Relaxed structures: GaSe on In2Se3-oct

In the stack, the two sheets are strained by up to about 3% to share a cell.

The stack (Ga26In24Se62), relaxed in r2SCAN+rVV10:
112
Lattice="13.7493 0 0 6.8746 11.9072 0 0 0 29.0134" pbc="T T F"
Se 0 0 6.961
Se 6.875 0.001 6.962
Se 3.438 1.985 6.961
Se 10.312 1.985 6.961
Se 6.875 3.969 6.963
Se 13.749 3.969 6.961
Se 3.438 5.953 6.962
Se 10.311 5.954 6.962
Se 6.874 7.938 6.963
Se 13.749 7.938 6.961
Se 10.311 9.923 6.961
Se 17.187 9.922 6.961
In 2.291 0.001 8.236
In 9.168 0 8.235
In 5.729 1.984 8.236
In 12.604 1.984 8.236
In 2.29 3.968 8.236
In 9.167 3.968 8.236
In 5.729 5.954 8.237
In 12.603 5.953 8.235
In 9.166 7.94 8.236
In 16.041 7.938 8.235
In 5.729 9.924 8.236
In 12.604 9.923 8.235
Se 2.29 0.001 10.743
Se 9.168 0.001 10.742
Se 5.729 1.985 10.744
Se 12.604 1.984 10.744
Se 2.291 3.968 10.744
Se 9.167 3.969 10.745
Se 5.729 5.953 10.746
Se 12.603 5.952 10.742
Se 9.165 7.939 10.744
Se 16.042 7.937 10.742
Se 5.729 9.924 10.744
Se 12.603 9.923 10.74
In 4.584 0.005 12.433
In 11.46 0.001 12.44
In 1.146 1.984 12.442
In 8.025 1.99 12.438
In 4.586 3.968 12.442
In 11.456 3.969 12.44
In 14.895 5.947 12.434
In 8.017 5.954 12.442
In 4.585 7.934 12.439
In 11.452 7.939 12.43
In 8.016 9.924 12.439
In 14.899 9.923 12.424
Se 0.002 0.001 13.792
Se 6.887 0.001 13.768
Se 3.442 1.99 13.787
Se 10.316 1.98 13.788
Se 6.878 3.97 13.791
Se 13.739 3.968 13.785
Se 3.432 5.946 13.783
Se 10.303 5.96 13.781
Se 6.874 7.939 13.79
Se 13.743 7.936 13.758
Se 10.314 9.936 13.772
Se 17.191 9.911 13.775
Se 2.417 0.771 17.281
Se 12.471 1.696 17.269
Se 8.77 2.613 17.274
Se 5.066 3.527 17.281
Se 15.123 4.45 17.286
Se 11.426 5.355 17.284
Se 7.719 6.274 17.272
Se 17.765 7.208 17.283
Se 14.062 8.114 17.311
Se 10.359 9.011 17.295
Se 6.655 9.939 17.271
Se 16.698 10.868 17.287
Se 12.992 11.766 17.304
Ga 0.299 0.166 18.41
Ga 10.359 1.088 18.412
Ga 6.664 2.003 18.415
Ga 2.95 2.911 18.414
Ga 12.999 3.826 18.413
Ga 9.303 4.747 18.411
Ga 5.603 5.673 18.41
Ga 15.653 6.588 18.42
Ga 11.942 7.492 18.423
Ga 8.236 8.413 18.413
Ga 18.29 9.339 18.413
Ga 14.595 10.251 18.424
Ga 10.877 11.155 18.42
Ga 0.3 0.166 20.848
Ga 10.359 1.083 20.849
Ga 6.667 1.997 20.849
Ga 2.947 2.911 20.846
Ga 12.996 3.828 20.848
Ga 9.304 4.747 20.848
Ga 5.601 5.675 20.847
Ga 8.24 8.416 20.848
Ga 18.289 9.338 20.85
Ga 15.647 6.592 20.851
Ga 11.943 7.496 20.852
Ga 14.596 10.249 20.853
Ga 10.883 11.154 20.851
Se 2.42 0.777 21.984
Se 12.471 1.694 21.99
Se 8.775 2.613 21.988
Se 5.071 3.528 21.976
Se 15.115 4.446 21.981
Se 11.416 5.359 21.988
Se 7.717 6.276 21.984
Se 17.763 7.198 21.985
Se 14.058 8.111 21.987
Se 10.356 9.021 21.988
Se 6.656 9.938 21.989
Se 16.706 10.859 21.994
Se 13.002 11.77 21.985
